Relaxed structures from a DFT study of an adlayer of atomic Br on Al-terminated Al3Ta(110)

They can include metastable forms and reference structures, such as a clean host or a free molecule. Learned potentials proposed many of the starting structures, and made any amorphous part.

A slab (Al66Br8Ta18), relaxed in rev-vdW-DF2 with the first 48 atoms held:
92
Lattice="10.8783 0 0 -2.7196 12.8247 0 0 0 25" pbc="T T F"
Al 1.36 2.138 6
Al 4.079 2.138 6
Al 6.799 2.138 6
Al 9.518 2.138 6
Al -1.36 6.412 6
Al 1.36 6.412 6
Al 4.079 6.412 6
Al 6.799 6.412 6
Al -1.36 10.687 6
Al 1.36 10.687 6
Al 4.079 10.687 6
Al 6.799 10.687 6
Al 0 0 7.36
Ta 2.72 0 7.36
Al 5.439 0 7.36
Ta 8.159 0 7.36
Ta 0 4.275 7.36
Al 2.72 4.275 7.36
Ta 5.439 4.275 7.36
Al 8.159 4.275 7.36
Al 0 8.55 7.36
Ta 2.72 8.55 7.36
Al 5.439 8.55 7.36
Ta 8.159 8.55 7.36
Al 1.36 2.138 8.72
Al 4.079 2.138 8.72
Al 6.799 2.138 8.72
Al 9.518 2.138 8.72
Al -1.36 6.412 8.72
Al 1.36 6.412 8.72
Al 4.079 6.412 8.72
Al 6.799 6.412 8.72
Al -1.36 10.687 8.72
Al 1.36 10.687 8.72
Al 4.079 10.687 8.72
Al 6.799 10.687 8.72
Ta 0 0 10.079
Al 2.72 0 10.079
Ta 5.439 0 10.079
Al 8.159 0 10.079
Al 0 4.275 10.079
Ta 2.72 4.275 10.079
Al 5.439 4.275 10.079
Ta 8.159 4.275 10.079
Ta 0 8.55 10.079
Al 2.72 8.55 10.079
Ta 5.439 8.55 10.079
Al 8.159 8.55 10.079
Al 1.361 2.145 11.413
Al 4.074 2.145 11.447
Al 6.787 2.133 11.408
Al 1.362 6.417 11.45
Al 4.087 6.417 11.407
Al 9.509 6.407 11.415
Al -1.362 10.678 11.428
Al 1.36 10.684 11.426
Al 4.078 10.681 11.421
Al 6.799 10.676 11.425
Al 9.527 2.133 11.45
Al 6.809 6.404 11.452
Ta 2.715 0.015 12.747
Ta 8.153 0.004 12.718
Ta -0.001 4.287 12.704
Ta 5.439 4.278 12.744
Ta 8.159 8.536 12.745
Ta 2.726 8.554 12.73
Al 5.447 8.558 12.937
Al 5.429 0.005 12.995
Al 2.72 4.303 12.986
Al 8.158 4.256 12.989
Al 0.004 8.525 12.98
Al -0.007 0.041 13.067
Al 6.834 2.124 14.105
Al 1.315 2.205 14.105
Al -1.318 6.378 14.116
Al 4.035 6.444 14.094
Al -1.385 10.671 14.129
Al 1.38 10.658 14.13
Al 4.06 10.679 14.124
Al 6.82 10.685 14.132
Al 9.527 2.172 14.238
Al 1.359 6.41 14.246
Al 4.087 2.151 14.274
Al 6.807 6.425 14.286
Br 2.441 2.56 16.238
Br -0.005 10.537 16.25
Br 5.442 10.586 16.248
Br 5.828 1.666 16.262
Br 8.483 5.959 16.253
Br 5.083 6.722 16.254
Br 9.592 1.995 16.575
Br 1.308 6.513 16.585

A slab (Al66Br8Ta18), relaxed in rev-vdW-DF2 with the first 48 atoms held:
92
Lattice="10.8783 0 0 -2.7196 12.8247 0 0 0 25" pbc="T T F"
Al 1.36 2.138 6
Al 4.079 2.138 6
Al 6.799 2.138 6
Al 9.518 2.138 6
Al -1.36 6.412 6
Al 1.36 6.412 6
Al 4.079 6.412 6
Al 6.799 6.412 6
Al -1.36 10.687 6
Al 1.36 10.687 6
Al 4.079 10.687 6
Al 6.799 10.687 6
Al 0 0 7.36
Ta 2.72 0 7.36
Al 5.439 0 7.36
Ta 8.159 0 7.36
Ta 0 4.275 7.36
Al 2.72 4.275 7.36
Ta 5.439 4.275 7.36
Al 8.159 4.275 7.36
Al 0 8.55 7.36
Ta 2.72 8.55 7.36
Al 5.439 8.55 7.36
Ta 8.159 8.55 7.36
Al 1.36 2.138 8.72
Al 4.079 2.138 8.72
Al 6.799 2.138 8.72
Al 9.518 2.138 8.72
Al -1.36 6.412 8.72
Al 1.36 6.412 8.72
Al 4.079 6.412 8.72
Al 6.799 6.412 8.72
Al -1.36 10.687 8.72
Al 1.36 10.687 8.72
Al 4.079 10.687 8.72
Al 6.799 10.687 8.72
Ta 0 0 10.079
Al 2.72 0 10.079
Ta 5.439 0 10.079
Al 8.159 0 10.079
Al 0 4.275 10.079
Ta 2.72 4.275 10.079
Al 5.439 4.275 10.079
Ta 8.159 4.275 10.079
Ta 0 8.55 10.079
Al 2.72 8.55 10.079
Ta 5.439 8.55 10.079
Al 8.159 8.55 10.079
Al 4.072 2.142 11.406
Al 6.799 2.141 11.449
Al 9.529 2.13 11.415
Al 1.357 6.407 11.421
Al 4.087 6.413 11.424
Al 6.798 6.403 11.428
Al 9.51 6.395 11.427
Al -1.348 10.681 11.41
Al 1.366 10.695 11.447
Al 4.077 10.695 11.412
Al 1.35 2.132 11.454
Al 6.791 10.683 11.451
Ta 2.72 0.003 12.745
Ta 8.16 0.011 12.702
Ta -0.003 4.267 12.749
Ta 5.432 4.273 12.727
Ta 2.721 8.568 12.746
Ta 8.164 8.551 12.718
Al 2.713 4.277 12.929
Al 5.439 0.028 12.982
Al 8.15 4.254 12.99
Al 0.008 8.563 12.991
Al 8.159 12.806 12.992
Al 5.446 8.584 13.071
Al 9.475 2.104 14.116
Al 4.12 2.165 14.094
Al -1.351 6.416 14.131
Al 1.334 6.396 14.123
Al 4.111 6.383 14.12
Al 6.779 6.398 14.135
Al -1.396 10.677 14.109
Al 4.125 10.752 14.105
Al 6.8 2.132 14.243
Al 6.791 10.716 14.239
Al 1.347 2.148 14.287
Al 1.35 10.706 14.273
Br 2.706 6.351 16.241
Br 2.99 11.101 16.236
Br -0.331 1.682 16.254
Br 3.064 2.47 16.25
Br 8.17 6.227 16.253
Br -0.396 10.22 16.267
Br 6.834 2.22 16.581
Br 6.714 10.535 16.575

A slab (Al66Br11Ta18), relaxed in rev-vdW-DF2 with the first 48 atoms held:
95
Lattice="10.8783 0 0 -2.7196 12.8247 0 0 0 25" pbc="T T F"
Al 1.36 2.138 6
Al 4.079 2.138 6
Al 6.799 2.138 6
Al 9.518 2.138 6
Al -1.36 6.412 6
Al 1.36 6.412 6
Al 4.079 6.412 6
Al 6.799 6.412 6
Al -1.36 10.687 6
Al 1.36 10.687 6
Al 4.079 10.687 6
Al 6.799 10.687 6
Al 0 0 7.36
Ta 2.72 0 7.36
Al 5.439 0 7.36
Ta 8.159 0 7.36
Ta 0 4.275 7.36
Al 2.72 4.275 7.36
Ta 5.439 4.275 7.36
Al 8.159 4.275 7.36
Al 0 8.55 7.36
Ta 2.72 8.55 7.36
Al 5.439 8.55 7.36
Ta 8.159 8.55 7.36
Al 1.36 2.138 8.72
Al 4.079 2.138 8.72
Al 6.799 2.138 8.72
Al 9.518 2.138 8.72
Al -1.36 6.412 8.72
Al 1.36 6.412 8.72
Al 4.079 6.412 8.72
Al 6.799 6.412 8.72
Al -1.36 10.687 8.72
Al 1.36 10.687 8.72
Al 4.079 10.687 8.72
Al 6.799 10.687 8.72
Ta 0 0 10.079
Al 2.72 0 10.079
Ta 5.439 0 10.079
Al 8.159 0 10.079
Al 0 4.275 10.079
Ta 2.72 4.275 10.079
Al 5.439 4.275 10.079
Ta 8.159 4.275 10.079
Ta 0 8.55 10.079
Al 2.72 8.55 10.079
Ta 5.439 8.55 10.079
Al 8.159 8.55 10.079
Al 4.079 2.137 11.403
Al 6.802 2.111 11.387
Al 9.519 2.137 11.441
Al 1.357 2.164 11.387
Al 1.375 6.402 11.419
Al 9.51 6.407 11.417
Al 4.064 10.697 11.419
Al 6.808 10.693 11.417
Al 4.091 6.357 11.593
Al 6.789 6.364 11.587
Al -1.35 10.736 11.587
Al 1.348 10.742 11.593
Ta 8.166 0.009 12.723
Ta 2.705 0.145 12.689
Ta 5.454 4.13 12.689
Ta -0.008 4.266 12.722
Al 0.003 0.018 12.909
Al 5.424 0.027 12.931
Al 2.735 4.247 12.931
Al 8.155 4.256 12.909
Ta 2.72 8.55 12.858
Al 5.439 8.537 12.912
Ta 8.159 8.55 12.853
Al 0.001 8.562 12.912
Al 6.804 2.119 14.088
Al 1.355 2.156 14.089
Al 1.33 6.325 14.091
Al 9.529 6.326 14.092
Al 4.11 10.773 14.091
Al 6.789 10.774 14.092
Al 4.08 2.137 14.192
Al 9.519 2.137 14.29
Br 5.464 5.406 15.037
Al 3.785 7.381 14.995
Al 7.081 7.408 14.998
Al -1.641 9.692 14.998
Al 1.654 9.718 14.995
Br -0.024 11.694 15.037
Br 0.366 1.82 16.286
Br 7.795 2.455 16.286
Br 2.276 6.005 16.439
Br 3.164 11.095 16.439
Br 4.081 2.137 16.549
Br 8.617 6.132 16.486
Br 7.701 10.968 16.486
Br 5.404 8.239 16.74
Br 0.036 8.861 16.74

A slab (Al66Br11Ta18), relaxed in rev-vdW-DF2 with the first 48 atoms held:
95
Lattice="10.8783 0 0 -2.7196 12.8247 0 0 0 25" pbc="T T F"
Al 1.36 2.138 6
Al 4.079 2.138 6
Al 6.799 2.138 6
Al 9.518 2.138 6
Al -1.36 6.412 6
Al 1.36 6.412 6
Al 4.079 6.412 6
Al 6.799 6.412 6
Al -1.36 10.687 6
Al 1.36 10.687 6
Al 4.079 10.687 6
Al 6.799 10.687 6
Al 0 0 7.36
Ta 2.72 0 7.36
Al 5.439 0 7.36
Ta 8.159 0 7.36
Ta 0 4.275 7.36
Al 2.72 4.275 7.36
Ta 5.439 4.275 7.36
Al 8.159 4.275 7.36
Al 0 8.55 7.36
Ta 2.72 8.55 7.36
Al 5.439 8.55 7.36
Ta 8.159 8.55 7.36
Al 1.36 2.138 8.72
Al 4.079 2.138 8.72
Al 6.799 2.138 8.72
Al 9.518 2.138 8.72
Al -1.36 6.412 8.72
Al 1.36 6.412 8.72
Al 4.079 6.412 8.72
Al 6.799 6.412 8.72
Al -1.36 10.687 8.72
Al 1.36 10.687 8.72
Al 4.079 10.687 8.72
Al 6.799 10.687 8.72
Ta 0 0 10.079
Al 2.72 0 10.079
Ta 5.439 0 10.079
Al 8.159 0 10.079
Al 0 4.275 10.079
Ta 2.72 4.275 10.079
Al 5.439 4.275 10.079
Ta 8.159 4.275 10.079
Ta 0 8.55 10.079
Al 2.72 8.55 10.079
Ta 5.439 8.55 10.079
Al 8.159 8.55 10.079
Al 4.068 2.141 11.416
Al 6.812 2.146 11.418
Al -1.357 6.445 11.423
Al 1.365 6.408 11.375
Al 4.076 6.38 11.421
Al 6.791 6.416 11.406
Al -1.352 10.682 11.417
Al 6.79 10.686 11.416
Al 1.348 2.182 11.586
Al 9.53 2.193 11.593
Al 1.365 10.626 11.594
Al 4.072 10.635 11.584
Ta 5.439 4.28 12.719
Ta 0.001 4.416 12.687
Ta 2.731 8.401 12.694
Ta 8.144 8.55 12.717
Al 0.001 0.007 12.91
Ta 8.162 0.003 12.854
Al 2.71 4.281 12.9
Al 8.166 4.31 12.943
Al 0.006 8.518 12.929
Al 5.425 8.525 12.916
Ta 0.001 12.82 12.852
Al 2.722 12.813 12.913
Al 4.099 2.224 14.092
Al 6.778 2.229 14.089
Al 1.348 6.399 14.078
Al 6.824 6.427 14.114
Al -1.381 10.59 14.093
Al 6.811 10.595 14.089
Al 4.104 6.365 14.247
Al 9.504 6.436 14.213
Al 1.653 1.135 14.998
Al 9.239 1.171 14.991
Br 0.025 3.142 15.035
Br 2.738 9.691 15.032
Al 1.075 11.674 14.999
Al 4.377 11.698 15.007
Br 2.407 6.042 16.249
Br 5.857 6.669 16.311
Br 7.727 2.53 16.448
Br 3.187 2.423 16.478
Br -0.427 10.331 16.459
Br 5.89 10.392 16.479
Br -1.282 6.49 16.563
Br 0.005 0.309 16.739
Br 2.734 12.522 16.744

A slab (Al66Br11Ta18), relaxed in rev-vdW-DF2 with the first 48 atoms held:
95
Lattice="10.8783 0 0 -2.7196 12.8247 0 0 0 25" pbc="T T F"
Al 1.36 2.138 6
Al 4.079 2.138 6
Al 6.799 2.138 6
Al 9.518 2.138 6
Al -1.36 6.412 6
Al 1.36 6.412 6
Al 4.079 6.412 6
Al 6.799 6.412 6
Al -1.36 10.687 6
Al 1.36 10.687 6
Al 4.079 10.687 6
Al 6.799 10.687 6
Al 0 0 7.36
Ta 2.72 0 7.36
Al 5.439 0 7.36
Ta 8.159 0 7.36
Ta 0 4.275 7.36
Al 2.72 4.275 7.36
Ta 5.439 4.275 7.36
Al 8.159 4.275 7.36
Al 0 8.55 7.36
Ta 2.72 8.55 7.36
Al 5.439 8.55 7.36
Ta 8.159 8.55 7.36
Al 1.36 2.138 8.72
Al 4.079 2.138 8.72
Al 6.799 2.138 8.72
Al 9.518 2.138 8.72
Al -1.36 6.412 8.72
Al 1.36 6.412 8.72
Al 4.079 6.412 8.72
Al 6.799 6.412 8.72
Al -1.36 10.687 8.72
Al 1.36 10.687 8.72
Al 4.079 10.687 8.72
Al 6.799 10.687 8.72
Ta 0 0 10.079
Al 2.72 0 10.079
Ta 5.439 0 10.079
Al 8.159 0 10.079
Al 0 4.275 10.079
Ta 2.72 4.275 10.079
Al 5.439 4.275 10.079
Ta 8.159 4.275 10.079
Ta 0 8.55 10.079
Al 2.72 8.55 10.079
Ta 5.439 8.55 10.079
Al 8.159 8.55 10.079
Al 4.079 2.137 11.4
Al 6.789 2.102 11.395
Al 9.519 2.137 11.44
Al 1.37 2.173 11.395
Al 1.369 6.412 11.415
Al 9.511 6.409 11.418
Al 4.07 10.688 11.415
Al 6.806 10.691 11.418
Al 4.088 6.363 11.58
Al 6.795 6.351 11.597
Al -1.356 10.749 11.596
Al 1.351 10.737 11.58
Ta 2.72 0.147 12.692
Ta 5.438 4.128 12.692
Ta 0.003 4.278 12.717
Ta 5.436 12.821 12.717
Ta 2.719 8.55 12.847
Al 0.001 0.039 12.94
Al 5.421 0.013 12.905
Al 8.158 4.235 12.941
Al 2.738 4.261 12.905
Al 5.441 8.541 12.91
Ta 8.159 8.55 12.856
Al -0.002 8.559 12.91
Al 6.84 2.095 14.101
Al 1.318 2.18 14.101
Al -1.337 6.316 14.091
Al 1.351 6.32 14.089
Al 4.088 10.779 14.089
Al 6.776 10.783 14.091
Al 4.079 2.138 14.218
Al 9.519 2.139 14.238
Br 5.427 5.418 15.028
Al 3.797 7.426 14.998
Al 7.095 7.397 15
Al -1.657 9.703 15
Al 1.642 9.673 14.999
Br 0.012 11.681 15.028
Br 5.796 1.79 16.268
Br 2.367 2.486 16.266
Br 8.591 6.026 16.45
Br 7.726 11.072 16.45
Br 2.28 6.154 16.488
Br 3.159 10.946 16.488
Br 9.52 2.138 16.585
Br 5.472 8.249 16.741
Br -0.033 8.85 16.741

A slab (Al66Br11Ta18), relaxed in rev-vdW-DF2 with the first 48 atoms held:
95
Lattice="10.8783 0 0 -2.7196 12.8247 0 0 0 25" pbc="T T F"
Al 1.36 2.138 6
Al 4.079 2.138 6
Al 6.799 2.138 6
Al 9.518 2.138 6
Al -1.36 6.412 6
Al 1.36 6.412 6
Al 4.079 6.412 6
Al 6.799 6.412 6
Al -1.36 10.687 6
Al 1.36 10.687 6
Al 4.079 10.687 6
Al 6.799 10.687 6
Al 0 0 7.36
Ta 2.72 0 7.36
Al 5.439 0 7.36
Ta 8.159 0 7.36
Ta 0 4.275 7.36
Al 2.72 4.275 7.36
Ta 5.439 4.275 7.36
Al 8.159 4.275 7.36
Al 0 8.55 7.36
Ta 2.72 8.55 7.36
Al 5.439 8.55 7.36
Ta 8.159 8.55 7.36
Al 1.36 2.138 8.72
Al 4.079 2.138 8.72
Al 6.799 2.138 8.72
Al 9.518 2.138 8.72
Al -1.36 6.412 8.72
Al 1.36 6.412 8.72
Al 4.079 6.412 8.72
Al 6.799 6.412 8.72
Al -1.36 10.687 8.72
Al 1.36 10.687 8.72
Al 4.079 10.687 8.72
Al 6.799 10.687 8.72
Ta 0 0 10.079
Al 2.72 0 10.079
Ta 5.439 0 10.079
Al 8.159 0 10.079
Al 0 4.275 10.079
Ta 2.72 4.275 10.079
Al 5.439 4.275 10.079
Ta 8.159 4.275 10.079
Ta 0 8.55 10.079
Al 2.72 8.55 10.079
Ta 5.439 8.55 10.079
Al 8.159 8.55 10.079
Al 4.085 2.133 11.374
Al 6.795 2.105 11.422
Al 9.51 2.141 11.407
Al 1.363 2.171 11.422
Al 1.367 6.407 11.418
Al 9.51 6.411 11.417
Al 4.068 10.691 11.417
Al 6.811 10.697 11.419
Al 4.084 6.351 11.594
Al 6.793 6.36 11.583
Al -1.349 10.743 11.593
Al 1.348 10.733 11.586
Ta 8.158 0.005 12.719
Ta 2.72 0.141 12.687
Ta 5.45 4.126 12.694
Ta -0.014 4.275 12.718
Al 0.007 0.036 12.944
Al 5.429 0.008 12.899
Al 2.727 4.243 12.929
Al 8.144 4.25 12.917
Ta 2.72 8.545 12.852
Al 5.441 8.538 12.913
Al 0.001 8.557 12.91
Ta 8.162 8.553 12.854
Al 4.067 2.124 14.077
Al 9.542 2.151 14.116
Al 1.338 6.314 14.094
Al 9.531 6.32 14.089
Al 4.098 10.776 14.092
Al 6.778 10.78 14.089
Al 6.823 2.091 14.247
Al 1.345 2.16 14.213
Br 5.457 5.415 15.031
Al 3.793 7.398 14.998
Al 7.098 7.421 15.006
Al -1.64 9.721 14.991
Al 1.653 9.685 14.998
Br 0.025 11.691 15.035
Br 5.125 1.77 16.249
Br 8.577 2.397 16.312
Br 7.727 11.079 16.448
Br 2.292 6.056 16.459
Br 8.61 6.116 16.479
Br 3.186 10.973 16.478
Br 1.441 2.214 16.562
Br 5.453 8.246 16.74
Br 0.005 8.86 16.738

A slab (Al66Br12Ta18), relaxed in rev-vdW-DF2 with the first 48 atoms held:
96
Lattice="10.8783 0 0 -2.7196 12.8247 0 0 0 25" pbc="T T F"
Al 1.36 2.138 6
Al 4.079 2.138 6
Al 6.799 2.138 6
Al 9.518 2.138 6
Al -1.36 6.412 6
Al 1.36 6.412 6
Al 4.079 6.412 6
Al 6.799 6.412 6
Al -1.36 10.687 6
Al 1.36 10.687 6
Al 4.079 10.687 6
Al 6.799 10.687 6
Al 0 0 7.36
Ta 2.72 0 7.36
Al 5.439 0 7.36
Ta 8.159 0 7.36
Ta 0 4.275 7.36
Al 2.72 4.275 7.36
Ta 5.439 4.275 7.36
Al 8.159 4.275 7.36
Al 0 8.55 7.36
Ta 2.72 8.55 7.36
Al 5.439 8.55 7.36
Ta 8.159 8.55 7.36
Al 1.36 2.138 8.72
Al 4.079 2.138 8.72
Al 6.799 2.138 8.72
Al 9.518 2.138 8.72
Al -1.36 6.412 8.72
Al 1.36 6.412 8.72
Al 4.079 6.412 8.72
Al 6.799 6.412 8.72
Al -1.36 10.687 8.72
Al 1.36 10.687 8.72
Al 4.079 10.687 8.72
Al 6.799 10.687 8.72
Ta 0 0 10.079
Al 2.72 0 10.079
Ta 5.439 0 10.079
Al 8.159 0 10.079
Al 0 4.275 10.079
Ta 2.72 4.275 10.079
Al 5.439 4.275 10.079
Ta 8.159 4.275 10.079
Ta 0 8.55 10.079
Al 2.72 8.55 10.079
Ta 5.439 8.55 10.079
Al 8.159 8.55 10.079
Al 6.791 2.14 11.42
Al 9.526 2.126 11.416
Al 1.341 6.415 11.383
Al 4.082 6.431 11.384
Al -1.36 10.679 11.412
Al 1.364 10.653 11.389
Al 4.075 10.691 11.435
Al 6.8 10.712 11.394
Al 1.367 2.066 11.585
Al 4.066 2.091 11.582
Al -1.369 6.471 11.608
Al 6.803 6.458 11.606
Ta 8.146 0.003 12.718
Ta 8.148 8.677 12.703
Ta 0.015 12.679 12.685
Ta -0.013 4.245 12.829
Ta 2.734 8.57 12.848
Al 5.424 0.013 12.877
Al 2.707 4.229 12.89
Ta 5.436 4.263 12.899
Al 8.144 4.3 12.912
Al 5.457 8.637 12.857
Al -2.704 12.781 12.936
Al -0.023 8.603 12.965
Al 1.267 6.404 14.025
Al 4.188 6.382 13.962
Al 6.795 2.042 14.112
Al 9.477 2.032 14.089
Al 1.358 10.735 14.095
Al 6.803 10.707 14.112
Al -1.363 10.676 14.21
Al 4.124 10.835 14.254
Br 2.77 1.13 15.027
Al 1.046 3.053 14.964
Al -1.117 5.391 14.954
Al 4.34 3.142 15.057
Br 8.024 7.347 15.077
Al 6.491 5.251 15.226
Br 3.411 7.901 15.637
Br 2.454 11.181 16.235
Br 0.34 6.812 16.345
Br 5.916 10.418 16.33
Br 10.509 1.511 16.351
Br 5.9 1.876 16.517
Br -1.204 10.607 16.559
Br 2.588 3.986 16.704
Br 8.501 4.325 16.695
Br 5.523 5.777 17.312

A slab (Al66Br12Ta18), relaxed in rev-vdW-DF2 with the first 48 atoms held:
96
Lattice="10.8783 0 0 -2.7196 12.8247 0 0 0 25" pbc="T T F"
Al 1.36 2.138 6
Al 4.079 2.138 6
Al 6.799 2.138 6
Al 9.518 2.138 6
Al -1.36 6.412 6
Al 1.36 6.412 6
Al 4.079 6.412 6
Al 6.799 6.412 6
Al -1.36 10.687 6
Al 1.36 10.687 6
Al 4.079 10.687 6
Al 6.799 10.687 6
Al 0 0 7.36
Ta 2.72 0 7.36
Al 5.439 0 7.36
Ta 8.159 0 7.36
Ta 0 4.275 7.36
Al 2.72 4.275 7.36
Ta 5.439 4.275 7.36
Al 8.159 4.275 7.36
Al 0 8.55 7.36
Ta 2.72 8.55 7.36
Al 5.439 8.55 7.36
Ta 8.159 8.55 7.36
Al 1.36 2.138 8.72
Al 4.079 2.138 8.72
Al 6.799 2.138 8.72
Al 9.518 2.138 8.72
Al -1.36 6.412 8.72
Al 1.36 6.412 8.72
Al 4.079 6.412 8.72
Al 6.799 6.412 8.72
Al -1.36 10.687 8.72
Al 1.36 10.687 8.72
Al 4.079 10.687 8.72
Al 6.799 10.687 8.72
Ta 0 0 10.079
Al 2.72 0 10.079
Ta 5.439 0 10.079
Al 8.159 0 10.079
Al 0 4.275 10.079
Ta 2.72 4.275 10.079
Al 5.439 4.275 10.079
Ta 8.159 4.275 10.079
Ta 0 8.55 10.079
Al 2.72 8.55 10.079
Ta 5.439 8.55 10.079
Al 8.159 8.55 10.079
Al 6.791 2.14 11.419
Al 9.526 2.126 11.415
Al 1.341 6.415 11.383
Al 4.083 6.431 11.384
Al -1.36 10.679 11.412
Al 1.364 10.653 11.389
Al 4.075 10.691 11.435
Al 6.8 10.712 11.394
Al 1.367 2.067 11.585
Al 4.067 2.091 11.582
Al -1.369 6.47 11.608
Al 6.804 6.458 11.606
Ta 8.146 0.003 12.718
Ta 8.148 8.677 12.703
Ta 0.015 12.679 12.685
Ta -0.013 4.245 12.829
Ta 2.734 8.57 12.849
Al 5.425 0.013 12.877
Al 2.707 4.227 12.89
Ta 5.436 4.263 12.899
Al 8.143 4.3 12.912
Al 5.457 8.637 12.857
Al -2.704 12.781 12.936
Al -0.022 8.604 12.965
Al 1.266 6.405 14.025
Al 4.188 6.38 13.962
Al 6.796 2.042 14.112
Al 9.478 2.033 14.088
Al 1.358 10.736 14.095
Al 6.803 10.708 14.112
Al -1.363 10.676 14.211
Al 4.123 10.835 14.253
Br 2.77 1.129 15.027
Al 1.047 3.053 14.964
Al -1.118 5.388 14.955
Al 4.341 3.141 15.057
Br 8.023 7.346 15.077
Al 6.491 5.252 15.227
Br 3.41 7.9 15.637
Br 2.454 11.181 16.235
Br 0.339 6.812 16.345
Br 5.915 10.416 16.329
Br 10.51 1.512 16.351
Br 5.901 1.876 16.517
Br -1.205 10.608 16.56
Br 2.591 3.988 16.704
Br 8.501 4.327 16.698
Br 5.523 5.779 17.312

A slab (Al66Br12Ta18), relaxed in rev-vdW-DF2 with the first 48 atoms held:
96
Lattice="10.8783 0 0 -2.7196 12.8247 0 0 0 25" pbc="T T F"
Al 1.36 2.138 6
Al 4.079 2.138 6
Al 6.799 2.138 6
Al 9.518 2.138 6
Al -1.36 6.412 6
Al 1.36 6.412 6
Al 4.079 6.412 6
Al 6.799 6.412 6
Al -1.36 10.687 6
Al 1.36 10.687 6
Al 4.079 10.687 6
Al 6.799 10.687 6
Al 0 0 7.36
Ta 2.72 0 7.36
Al 5.439 0 7.36
Ta 8.159 0 7.36
Ta 0 4.275 7.36
Al 2.72 4.275 7.36
Ta 5.439 4.275 7.36
Al 8.159 4.275 7.36
Al 0 8.55 7.36
Ta 2.72 8.55 7.36
Al 5.439 8.55 7.36
Ta 8.159 8.55 7.36
Al 1.36 2.138 8.72
Al 4.079 2.138 8.72
Al 6.799 2.138 8.72
Al 9.518 2.138 8.72
Al -1.36 6.412 8.72
Al 1.36 6.412 8.72
Al 4.079 6.412 8.72
Al 6.799 6.412 8.72
Al -1.36 10.687 8.72
Al 1.36 10.687 8.72
Al 4.079 10.687 8.72
Al 6.799 10.687 8.72
Ta 0 0 10.079
Al 2.72 0 10.079
Ta 5.439 0 10.079
Al 8.159 0 10.079
Al 0 4.275 10.079
Ta 2.72 4.275 10.079
Al 5.439 4.275 10.079
Ta 8.159 4.275 10.079
Ta 0 8.55 10.079
Al 2.72 8.55 10.079
Ta 5.439 8.55 10.079
Al 8.159 8.55 10.079
Al 6.791 2.144 11.419
Al 9.52 2.129 11.413
Al 1.339 6.413 11.378
Al 4.089 6.436 11.394
Al 1.36 10.648 11.422
Al -1.355 10.673 11.388
Al 4.071 10.694 11.403
Al 6.805 10.717 11.425
Al 1.36 2.059 11.588
Al 4.068 2.088 11.575
Al -1.371 6.462 11.598
Al 6.808 6.46 11.606
Ta 8.14 0.011 12.714
Ta 8.157 8.671 12.703
Ta 0.011 12.672 12.687
Ta -0.011 4.24 12.821
Al 5.415 0.014 12.878
Al 2.707 4.214 12.893
Ta 5.441 4.266 12.898
Al 8.148 4.303 12.915
Al -0.014 8.574 12.944
Ta 2.728 8.571 12.852
Al 5.461 8.636 12.877
Al 8.162 12.777 12.936
Al 1.298 6.388 14.019
Al 4.14 6.36 13.98
Al 6.793 2.045 14.108
Al 9.483 2.03 14.09
Al -1.391 10.667 14.106
Al 4.113 10.808 14.098
Al 1.341 10.733 14.237
Al 6.77 10.699 14.225
Br 2.781 1.131 15.021
Al 1.055 3.057 14.964
Al -1.084 5.384 14.957
Al 4.351 3.158 15.066
Br 8.076 7.342 15.083
Al 6.502 5.264 15.223
Br 3.564 7.981 15.64
Br 2.921 11.255 16.209
Br -0.477 10.361 16.315
Br 10.531 1.519 16.352
Br 0.438 6.758 16.35
Br 5.905 1.922 16.531
Br 6.622 10.613 16.572
Br 2.608 3.975 16.712
Br 8.527 4.33 16.693
Br 5.55 5.771 17.32

A slab (Al66Br12Ta18), relaxed in rev-vdW-DF2 with the first 48 atoms held:
96
Lattice="10.8783 0 0 -2.7196 12.8247 0 0 0 25" pbc="T T F"
Al 1.36 2.138 6
Al 4.079 2.138 6
Al 6.799 2.138 6
Al 9.518 2.138 6
Al -1.36 6.412 6
Al 1.36 6.412 6
Al 4.079 6.412 6
Al 6.799 6.412 6
Al -1.36 10.687 6
Al 1.36 10.687 6
Al 4.079 10.687 6
Al 6.799 10.687 6
Al 0 0 7.36
Ta 2.72 0 7.36
Al 5.439 0 7.36
Ta 8.159 0 7.36
Ta 0 4.275 7.36
Al 2.72 4.275 7.36
Ta 5.439 4.275 7.36
Al 8.159 4.275 7.36
Al 0 8.55 7.36
Ta 2.72 8.55 7.36
Al 5.439 8.55 7.36
Ta 8.159 8.55 7.36
Al 1.36 2.138 8.72
Al 4.079 2.138 8.72
Al 6.799 2.138 8.72
Al 9.518 2.138 8.72
Al -1.36 6.412 8.72
Al 1.36 6.412 8.72
Al 4.079 6.412 8.72
Al 6.799 6.412 8.72
Al -1.36 10.687 8.72
Al 1.36 10.687 8.72
Al 4.079 10.687 8.72
Al 6.799 10.687 8.72
Ta 0 0 10.079
Al 2.72 0 10.079
Ta 5.439 0 10.079
Al 8.159 0 10.079
Al 0 4.275 10.079
Ta 2.72 4.275 10.079
Al 5.439 4.275 10.079
Ta 8.159 4.275 10.079
Ta 0 8.55 10.079
Al 2.72 8.55 10.079
Ta 5.439 8.55 10.079
Al 8.159 8.55 10.079
Al 6.794 2.142 11.407
Al 9.525 2.128 11.412
Al 1.345 6.424 11.396
Al 4.098 6.422 11.401
Al 1.357 10.649 11.445
Al -1.353 10.682 11.378
Al 6.795 10.722 11.423
Al 4.06 2.096 11.548
Al 4.073 10.68 11.451
Al 1.357 2.072 11.584
Al -1.369 6.465 11.591
Al 6.813 6.468 11.596
Ta 8.139 0.017 12.719
Ta 8.159 8.691 12.686
Ta -0.005 12.697 12.673
Ta 0.003 4.257 12.828
Ta 5.453 4.258 12.823
Al 5.41 0.055 12.873
Al 2.725 4.225 12.885
Al 8.172 4.262 12.882
Ta 2.736 8.54 12.93
Al -0.013 8.564 12.933
Al 5.468 8.586 12.932
Al 8.154 12.807 12.939
Al 9.475 2.042 14.094
Al 6.795 2.074 14.095
Al 1.35 6.385 14.06
Al 4.169 6.388 14.07
Al -1.395 10.691 14.073
Al 6.778 10.702 14.198
Al 1.294 10.835 14.244
Al 4.117 10.848 14.19
Br 2.771 1.163 15.009
Al 1.057 3.082 14.968
Al 4.364 3.198 15.006
Al 6.612 5.326 14.981
Al -1.069 5.402 14.96
Br 8.174 7.401 15.027
Br 2.97 8.755 15.678
Br 2.803 11.868 16.071
Br -0.43 10.342 16.281
Br 10.459 1.676 16.417
Br 0.465 6.684 16.415
Br 5.111 6.461 16.519
Br 6.501 10.585 16.545
Br 5.885 2.271 16.651
Br 2.625 3.965 16.72
Br 8.327 4.579 16.745
